Relaxed structures: Fd-3m Si(100) on Cmc21 Sr2Nb2O7(010)

3 cells of Si(100) on 2 of Sr2Nb2O7(010), with [011] along [100]; the film is strained by +3.1% and −0.8% in the plane and −1.0% along its normal. The learned potential PET-MAD placed the film on the substrate, for up to three pairs of terminations. DFT then relaxed up to 6 Å on each side of the interface, with the rest of the substrate held and the rest of the film rigid, and the same atoms of each slab alone.

The interface (H6Nb16O56Si51Sr16), relaxed in r2SCAN+rVV10:
145
Lattice="3.9609 0 0 0 11.4264 0 0 0 64" pbc="T T F"
O 0.002 1.044 7.476
O 0.002 6.757 7.476
O 0.003 3.892 7.854
O 0.003 9.605 7.854
Sr 1.982 2.408 8.165
Sr 1.982 8.121 8.165
Nb 0.004 5.456 8.748
Nb 0.004 11.169 8.748
O 1.982 5.666 9.13
O 1.982 11.379 9.13
O 0.002 1.749 10.157
O 0.002 7.462 10.157
O 0.002 4.607 10.701
O 0.002 10.32 10.701
Nb 0.012 2.877 11.612
Nb 0.012 8.59 11.612
Sr 1.985 0.021 11.764
O 1.982 2.993 11.847
Sr 1.985 5.734 11.764
O 1.982 8.706 11.847
O 0 1.424 12.953
O 0 7.137 12.953
O 0 4.28 13.369
O 0 9.994 13.369
O 1.98 0.142 14.464
Sr 1.98 2.875 14.539
O 1.98 5.855 14.464
Sr 1.98 8.588 14.539
Nb 0 0.006 14.715
Nb 0 5.72 14.715
O 0 1.74 15.633
O 0 7.453 15.633
O 0 4.558 16.136
O 0 10.271 16.136
O 1.98 2.883 17.188
O 1.98 8.596 17.188
Nb 0 2.689 17.491
Nb 0 8.402 17.491
O 0 1.18 18.502
O 0 6.893 18.502
Sr 1.98 5.352 18.659
Sr 1.98 11.065 18.659
O 0 3.9 18.904
O 0 9.613 18.904
O 1.98 1.043 20.745
O 1.98 6.756 20.745
Sr 0 2.495 20.99
Sr 0 8.209 20.99
O 1.98 4.036 21.146
O 1.98 9.749 21.146
Nb 1.98 5.546 22.158
Nb 1.98 11.259 22.158
O 0 0.026 22.46
O 0 5.739 22.46
O 1.98 1.701 23.513
O 1.98 7.414 23.513
O 1.98 4.597 24.015
O 1.98 10.31 24.015
Nb 1.98 2.863 24.933
Nb 1.98 8.576 24.933
Sr 0 0.018 25.11
Sr 0 5.731 25.11
O 0 2.998 25.184
O 0 8.712 25.184
O 1.98 1.424 26.279
O 1.98 7.137 26.279
O 1.98 4.28 26.695
O 1.98 9.994 26.695
Sr 3.957 2.943 27.74
O 3.959 5.87 27.809
O 0.003 0.112 27.892
Nb 1.984 0.094 27.919
Sr 0.005 8.649 27.861
Nb 1.979 5.811 27.987
O 1.975 1.866 28.871
O 1.992 7.564 29.079
O 2 10.367 29.531
O 1.966 4.844 29.623
O 3.947 3.083 30.387
Nb 1.963 2.837 30.596
O 0.021 8.714 30.65
Nb 1.992 8.661 30.718
Sr 0.002 11.341 31.099
Sr 3.895 5.567 31.359
O 1.975 1.339 31.576
O 1.991 7.19 32.056
O 1.997 10.132 32.201
O 1.962 4.011 32.258
Si 1.308 7.087 33.681
Si 1.955 10.642 33.79
Si 1.976 3.493 33.853
Si 2.032 1.347 34.81
Si 2.099 5.378 35.123
Si 1.992 8.805 35.137
Si 0.052 1.365 36.252
Si 0.106 5.228 36.436
Si 0.024 8.948 36.447
Si 0.052 3.256 37.723
Si 0.041 10.918 37.732
Si 0.05 7.083 37.835
Si 2.029 3.277 39.091
Si 2.029 7.086 39.091
Si 2.029 10.895 39.091
Si 2.029 1.373 40.463
Si 2.029 5.181 40.463
Si 2.029 8.99 40.463
Si 0.049 1.373 41.78
Si 0.049 5.181 41.78
Si 0.049 8.99 41.78
Si 0.049 3.277 43.153
Si 0.049 7.086 43.153
Si 0.049 10.895 43.153
Si 2.029 3.277 44.47
Si 2.029 7.086 44.47
Si 2.029 10.895 44.47
Si 2.029 1.373 45.842
Si 2.029 5.181 45.842
Si 2.029 8.99 45.842
Si 0.049 1.373 47.159
Si 0.049 5.181 47.159
Si 0.049 8.99 47.159
Si 0.049 3.277 48.531
Si 0.049 7.086 48.531
Si 0.049 10.895 48.531
Si 2.029 3.277 49.849
Si 2.029 7.086 49.849
Si 2.029 10.895 49.849
Si 2.031 1.373 51.218
Si 2.031 5.182 51.218
Si 2.031 8.991 51.218
Si 0.052 1.351 52.534
Si 0.052 5.16 52.534
Si 0.052 8.969 52.534
Si 0.05 3.253 53.905
Si 0.05 7.062 53.905
Si 0.05 10.87 53.905
Si 2.031 3.573 55.155
Si 2.031 7.382 55.155
Si 2.031 11.191 55.155
H 2.026 1.239 55.348
H 2.026 5.048 55.348
H 2.026 8.857 55.348
H 2.036 3.049 56.544
H 2.036 6.857 56.544
H 2.036 10.666 56.544

The strained slab of Fd-3m Si(100) alone (H6Si51), relaxed in r2SCAN+rVV10:
57
Lattice="3.9609 0 0 0 11.4264 0 0 0 35.84" pbc="T T F"
Si 2.728 3.285 6.548
Si 2.727 7.094 6.548
Si 2.727 10.903 6.548
Si 1.992 1.381 7.723
Si 1.992 5.189 7.723
Si 1.992 8.998 7.723
Si 0.041 1.379 9.078
Si 0.041 5.188 9.078
Si 0.041 8.996 9.078
Si 0.035 3.283 10.457
Si 0.035 7.092 10.457
Si 0.035 10.9 10.457
Si 2.017 3.281 11.787
Si 2.017 7.09 11.787
Si 2.017 10.899 11.787
Si 2.017 1.377 13.159
Si 2.017 5.186 13.159
Si 2.017 8.995 13.159
Si 0.037 1.377 14.476
Si 0.037 5.186 14.476
Si 0.037 8.995 14.476
Si 0.037 3.281 15.849
Si 0.037 7.09 15.849
Si 0.037 10.899 15.849
Si 2.017 3.281 17.166
Si 2.017 7.09 17.166
Si 2.017 10.899 17.166
Si 2.017 1.377 18.538
Si 2.017 5.186 18.538
Si 2.017 8.995 18.538
Si 0.037 1.377 19.855
Si 0.037 5.186 19.855
Si 0.037 8.995 19.855
Si 0.037 3.281 21.227
Si 0.037 7.09 21.227
Si 0.037 10.899 21.227
Si 2.017 3.281 22.545
Si 2.017 7.09 22.545
Si 2.017 10.899 22.545
Si 2.019 1.378 23.914
Si 2.019 5.186 23.914
Si 2.019 8.995 23.914
Si 0.039 1.355 25.23
Si 0.039 5.164 25.23
Si 0.039 8.973 25.23
Si 0.038 3.257 26.602
Si 0.038 7.066 26.602
Si 0.038 10.875 26.602
Si 2.019 3.578 27.851
Si 2.019 7.386 27.851
Si 2.019 11.195 27.851
H 2.014 1.243 28.044
H 2.014 5.052 28.044
H 2.014 8.861 28.044
H 2.024 3.053 29.24
H 2.024 6.862 29.24
H 2.024 10.671 29.24
